Relaxed structures from a DFT study of Sr in place of Zn at the 180° domain wall on (21-30) in wurtzite ZnO

They can include metastable forms and reference structures, such as a clean host or a free molecule. Learned potentials proposed many of the starting structures, and made any amorphous part.

The defect with the wall at one place (O108SrZn107), relaxed in r2SCAN+rVV10:
216
Lattice="10.3901 0 0 0 8.5351 0 -0.0003 3.0373 28.6637" pbc="T T T"
O 2.871 0.244 0.391
O 8.063 0.243 0.389
Zn 4.898 0.259 0.403
Zn 10.091 0.259 0.399
O 0.273 2.066 0.749
Zn 2.3 2.048 0.758
Zn 7.493 2.048 0.756
O 5.466 2.068 0.754
O 2.868 5.739 1.459
Zn 4.891 5.744 1.476
O 8.058 5.737 1.457
Zn 10.084 5.747 1.466
O 0.291 7.565 1.787
Zn 2.263 7.557 1.779
O 5.486 7.566 1.795
Zn 7.457 7.557 1.779
O 2.886 2.687 2.5
Zn 4.854 2.688 2.495
O 8.079 2.686 2.499
Zn 10.048 2.689 2.486
O 0.289 4.51 2.835
Zn 2.259 4.512 2.839
Zn 7.451 4.512 2.838
O 5.482 4.51 2.854
O 2.88 8.174 3.545
O 8.074 8.173 3.546
Zn 10.042 8.178 3.543
Zn 4.848 8.178 3.553
O 0.284 1.463 3.886
Zn 2.252 1.461 3.9
O 5.478 1.466 3.903
Zn 7.446 1.461 3.9
O 2.881 5.126 4.598
Zn 4.847 5.127 4.608
O 8.071 5.124 4.601
Zn 10.039 5.131 4.581
O 0.281 6.952 4.939
Zn 2.252 6.952 4.947
Zn 7.447 6.953 4.949
O 5.476 6.954 4.954
Zn 10.043 2.07 5.64
O 2.88 2.071 5.656
Zn 4.849 2.072 5.66
O 8.072 2.073 5.658
O 0.285 3.896 5.957
Zn 2.254 3.9 5.994
O 5.473 3.9 6.004
Zn 7.44 3.9 5.997
O 2.877 7.563 6.706
Zn 4.846 7.564 6.711
O 8.07 7.56 6.712
Zn 10.042 7.562 6.696
O 0.283 0.849 7.036
Zn 2.252 0.854 7.062
O 5.474 0.854 7.068
Zn 7.445 0.853 7.063
O 2.881 4.513 7.747
Zn 10.028 4.519 7.69
Zn 4.848 4.511 7.76
O 8.06 4.515 7.757
O 0.28 6.326 8.085
Zn 2.252 6.336 8.106
O 5.468 6.341 8.116
Zn 7.436 6.341 8.113
O 2.873 1.467 8.823
Zn 4.843 1.466 8.826
O 8.076 1.46 8.822
Zn 10.05 1.459 8.794
O 0.274 3.299 9.068
Zn 2.239 3.298 9.152
O 5.481 3.292 9.164
Zn 7.45 3.289 9.162
Zn 10.032 6.906 9.84
O 2.87 6.943 9.865
Zn 4.839 6.949 9.873
O 8.063 6.938 9.878
O 0.277 8.721 10.151
Zn 2.244 8.771 10.221
O 5.475 8.776 10.226
Zn 7.443 8.769 10.218
Zn 10.035 3.916 10.813
O 2.887 3.942 10.888
Zn 4.846 3.933 10.904
O 8.059 3.892 10.939
O 0.247 5.732 11.304
Zn 2.227 5.743 11.284
O 5.484 5.746 11.288
Zn 7.454 5.729 11.3
Zn 10.027 9.367 11.878
O 0.397 2.597 11.995
O 2.888 9.349 11.983
Zn 4.847 9.359 11.991
O 8.051 9.399 11.986
Zn 2.325 2.667 12.262
O 5.362 2.688 12.332
Zn 7.33 2.673 12.305
O 2.874 6.374 13.021
Zn 4.835 6.372 13.028
Zn 10.039 6.449 13.046
O 8.064 6.326 13.071
Zn 2.21 8.186 13.411
O 5.494 8.179 13.417
Zn 7.463 8.171 13.406
O 0.238 8.286 13.404
O 2.753 3.297 14.107
Zn 4.785 3.298 14.116
O 7.749 3.276 14.108
Sr 10.098 3.285 14.097
O 5.371 5.144 14.467
Zn 7.34 5.141 14.48
Zn 2.325 5.202 14.497
O 0.389 5.457 14.533
O 2.88 8.724 15.178
Zn 4.843 8.741 15.188
O 8.066 8.777 15.18
Zn 10.048 8.71 15.255
Zn 7.33 2.018 15.505
O 5.303 2.07 15.545
Zn 2.374 2.027 15.581
O 0.388 1.869 15.76
O 8.045 5.705 16.215
Zn 4.898 5.776 16.248
O 2.885 5.762 16.271
Zn 10.083 5.768 16.292
Zn 7.516 7.532 16.589
Zn 2.254 7.557 16.61
O 5.494 7.574 16.599
O 0.235 7.555 16.699
O 7.477 2.642 17.363
O 2.421 2.697 17.432
Zn 5.44 2.688 17.409
Zn 0.386 2.657 17.508
Zn 8.073 4.441 17.73
Zn 2.933 4.517 17.777
O 4.963 4.523 17.753
O 10.111 4.461 17.75
O 7.552 8.157 18.447
Zn 0.312 8.201 18.532
O 2.338 8.181 18.473
Zn 5.527 8.171 18.469
Zn 2.96 9.983 18.824
O 4.929 9.985 18.817
Zn 8.126 9.992 18.769
O 10.093 10.004 18.881
Zn 0.339 5.117 19.488
O 2.311 5.13 19.512
Zn 5.561 5.127 19.502
O 7.53 5.108 19.481
Zn 8.147 6.937 19.841
O 4.921 6.946 19.853
O 10.114 6.932 19.881
Zn 2.949 6.953 19.852
O 7.522 10.604 20.548
Zn 0.358 10.618 20.618
O 2.326 10.613 20.577
Zn 5.557 10.613 20.57
Zn 2.953 3.905 20.908
O 4.922 3.905 20.901
Zn 8.152 3.893 20.897
O 10.119 3.911 20.916
Zn 0.359 7.554 21.63
O 2.328 7.56 21.617
Zn 5.551 7.56 21.612
O 7.519 7.551 21.601
Zn 8.144 9.38 21.95
Zn 2.955 9.384 21.971
O 4.925 9.386 21.964
O 10.114 9.374 21.989
Zn 0.357 4.516 22.67
O 2.327 4.514 22.665
Zn 5.55 4.511 22.66
O 7.52 4.508 22.652
Zn 2.955 6.338 23.017
O 4.925 6.337 23.012
Zn 8.146 6.335 23.008
O 10.115 6.335 23.027
Zn 0.354 9.995 23.739
O 2.325 9.996 23.727
Zn 5.551 9.996 23.723
O 7.521 9.992 23.712
Zn 2.955 3.288 24.059
O 4.923 3.289 24.061
Zn 8.148 3.285 24.05
O 10.117 3.289 24.065
O 2.325 6.945 24.773
Zn 5.551 6.949 24.768
O 7.519 6.943 24.765
Zn 0.356 6.95 24.777
Zn 2.956 8.768 25.121
O 4.923 8.772 25.123
Zn 8.147 8.768 25.111
O 10.115 8.77 25.132
Zn 0.349 3.9 25.825
O 2.32 3.902 25.815
Zn 5.545 3.899 25.823
O 7.515 3.9 25.808
Zn 2.949 5.722 26.177
O 4.918 5.724 26.168
Zn 8.143 5.721 26.172
O 10.111 5.722 26.172
Zn 0.347 9.391 26.892
O 2.318 9.382 26.877
Zn 5.54 9.39 26.888
O 7.511 9.381 26.87
Zn 2.913 11.204 27.192
O 4.938 11.21 27.207
Zn 8.107 11.203 27.187
O 10.13 11.209 27.206
O 2.338 6.344 27.917
O 7.53 6.342 27.914
Zn 0.31 6.362 27.911
Zn 5.504 6.362 27.911
Zn 2.908 8.153 28.266
O 4.935 8.168 28.277
Zn 8.098 8.152 28.261
O 10.124 8.166 28.272

The defect with the wall at one place (O108SrZn107), relaxed in r2SCAN+rVV10:
216
Lattice="10.3901 0 0 0 8.5351 0 -0.0003 3.0373 28.6637" pbc="T T T"
O 2.869 0.245 0.39
O 8.061 0.245 0.39
Zn 4.896 0.26 0.401
Zn 10.088 0.261 0.401
O 0.271 2.068 0.747
Zn 2.298 2.051 0.755
O 5.464 2.069 0.751
Zn 7.49 2.051 0.755
O 2.866 5.74 1.458
Zn 4.89 5.745 1.475
O 8.057 5.739 1.458
Zn 10.082 5.748 1.468
O 0.29 7.567 1.788
Zn 2.262 7.559 1.779
O 5.484 7.567 1.794
Zn 7.455 7.559 1.78
O 2.885 2.689 2.497
Zn 4.853 2.69 2.492
O 8.078 2.688 2.498
Zn 10.047 2.691 2.485
O 0.289 4.511 2.837
Zn 2.258 4.514 2.839
Zn 7.45 4.514 2.84
O 5.481 4.512 2.853
O 2.88 8.175 3.544
O 8.074 8.175 3.547
Zn 10.042 8.18 3.544
Zn 4.848 8.179 3.553
O 0.284 1.466 3.885
Zn 2.252 1.463 3.898
O 5.478 1.468 3.9
Zn 7.446 1.464 3.899
O 2.881 5.128 4.598
Zn 4.848 5.129 4.608
O 8.071 5.127 4.603
Zn 10.04 5.133 4.583
O 0.281 6.954 4.94
Zn 2.253 6.954 4.946
O 5.477 6.956 4.953
Zn 7.448 6.955 4.95
Zn 10.043 2.073 5.639
O 2.881 2.074 5.653
Zn 4.85 2.074 5.657
O 8.072 2.076 5.657
O 0.286 3.899 5.96
Zn 2.255 3.902 5.995
O 5.474 3.902 6.004
Zn 7.442 3.902 5.999
O 2.879 7.565 6.706
Zn 4.848 7.565 6.711
O 8.072 7.563 6.713
Zn 10.044 7.565 6.697
O 0.285 0.852 7.035
Zn 2.254 0.856 7.06
O 5.476 0.857 7.065
Zn 7.447 0.856 7.062
O 2.884 4.514 7.748
Zn 10.03 4.522 7.694
Zn 4.85 4.513 7.761
O 8.063 4.517 7.759
O 0.283 6.329 8.086
Zn 2.255 6.338 8.106
O 5.47 6.342 8.116
Zn 7.438 6.343 8.115
O 2.876 1.47 8.82
Zn 4.846 1.469 8.823
O 8.079 1.465 8.821
Zn 10.053 1.463 8.793
O 0.276 3.303 9.074
Zn 2.242 3.301 9.154
O 5.485 3.294 9.165
Zn 7.454 3.293 9.166
Zn 10.036 6.909 9.841
O 2.875 6.944 9.866
Zn 4.844 6.949 9.875
O 8.067 6.941 9.879
O 0.281 8.725 10.149
Zn 2.248 8.773 10.215
O 5.479 8.776 10.22
Zn 7.447 8.774 10.217
Zn 10.038 3.92 10.82
O 2.892 3.942 10.891
Zn 4.852 3.933 10.906
O 8.062 3.896 10.943
O 0.251 5.737 11.306
Zn 2.231 5.744 11.283
O 5.489 5.747 11.29
Zn 7.459 5.734 11.302
Zn 10.033 9.369 11.875
O 0.402 2.601 12.003
O 2.893 9.351 11.976
Zn 4.853 9.359 11.984
O 8.058 9.406 11.983
Zn 2.333 2.668 12.266
O 5.369 2.686 12.332
Zn 7.339 2.679 12.317
O 2.878 6.371 13.024
Zn 4.842 6.366 13.036
O 8.067 6.338 13.074
Zn 10.045 6.445 13.054
Zn 2.219 8.187 13.402
O 5.5 8.178 13.407
Zn 7.469 8.187 13.407
O 0.246 8.291 13.404
O 2.759 3.284 14.116
Zn 4.793 3.29 14.117
O 7.762 3.281 14.115
Sr 10.111 3.262 14.112
O 5.366 5.138 14.475
Zn 7.337 5.144 14.468
Zn 2.323 5.194 14.487
O 0.386 5.444 14.536
O 2.889 8.723 15.168
Zn 4.852 8.736 15.174
O 8.078 8.788 15.179
Zn 10.057 8.701 15.253
O 5.377 2.058 15.541
Zn 2.342 2.018 15.608
Zn 7.349 2.046 15.566
O 0.414 1.857 15.818
O 8.066 5.706 16.217
O 2.895 5.735 16.286
Zn 4.857 5.737 16.285
Zn 10.043 5.751 16.307
Zn 7.499 7.541 16.565
Zn 2.259 7.551 16.589
O 5.479 7.553 16.58
O 0.244 7.54 16.686
O 2.9 2.709 17.336
Zn 4.909 2.712 17.317
O 8.057 2.659 17.282
Zn 10.105 2.652 17.405
Zn 7.517 4.483 17.638
O 0.244 4.49 17.671
Zn 2.28 4.502 17.653
O 5.494 4.514 17.655
O 7.528 8.144 18.431
Zn 5.501 8.166 18.443
Zn 0.314 8.201 18.511
O 2.343 8.177 18.453
Zn 2.921 9.976 18.831
O 4.952 9.979 18.814
Zn 8.06 9.957 18.822
O 10.077 9.969 18.918
Zn 0.305 5.126 19.537
O 2.325 5.125 19.513
Zn 5.527 5.125 19.521
O 7.552 5.111 19.498
Zn 2.941 6.941 19.834
O 4.915 6.942 19.841
Zn 8.139 6.937 19.832
O 10.108 6.942 19.876
Zn 0.355 10.613 20.615
O 2.324 10.611 20.57
Zn 5.534 10.608 20.563
O 7.5 10.606 20.568
Zn 2.944 3.908 20.896
O 4.915 3.902 20.901
Zn 8.141 3.893 20.898
O 10.109 3.901 20.926
Zn 0.354 7.561 21.626
O 2.324 7.558 21.603
Zn 5.546 7.561 21.601
O 7.514 7.556 21.596
Zn 2.948 9.379 21.97
O 4.916 9.382 21.965
Zn 8.143 9.378 21.962
O 10.111 9.377 21.998
Zn 0.354 4.516 22.679
O 2.323 4.51 22.661
Zn 5.547 4.511 22.662
O 7.514 4.508 22.657
Zn 2.949 6.338 23.006
O 4.919 6.338 23.003
Zn 8.14 6.337 23.001
O 10.11 6.337 23.021
Zn 0.351 9.997 23.746
O 2.321 9.995 23.725
Zn 5.545 9.994 23.722
O 7.515 9.994 23.719
Zn 2.951 3.288 24.057
O 4.919 3.289 24.06
Zn 8.143 3.287 24.055
O 10.112 3.29 24.07
O 2.321 6.945 24.764
Zn 5.546 6.949 24.761
O 7.514 6.944 24.761
Zn 0.351 6.951 24.773
Zn 2.951 8.766 25.119
O 4.919 8.771 25.122
Zn 8.143 8.767 25.116
O 10.111 8.769 25.135
Zn 0.346 3.901 25.829
O 2.317 3.902 25.813
Zn 5.541 3.9 25.822
O 7.511 3.901 25.811
Zn 2.945 5.724 26.172
O 4.914 5.725 26.164
Zn 8.138 5.724 26.17
O 10.108 5.724 26.17
Zn 0.344 9.392 26.894
O 2.315 9.382 26.875
Zn 5.537 9.39 26.887
O 7.508 9.382 26.873
Zn 2.91 11.204 27.191
O 4.935 11.21 27.206
Zn 8.103 11.204 27.19
O 10.127 11.21 27.208
O 2.335 6.346 27.913
O 7.527 6.344 27.912
Zn 0.307 6.364 27.909
Zn 5.5 6.362 27.907
Zn 2.905 8.153 28.265
O 4.932 8.168 28.276
Zn 8.095 8.153 28.263
O 10.122 8.167 28.274
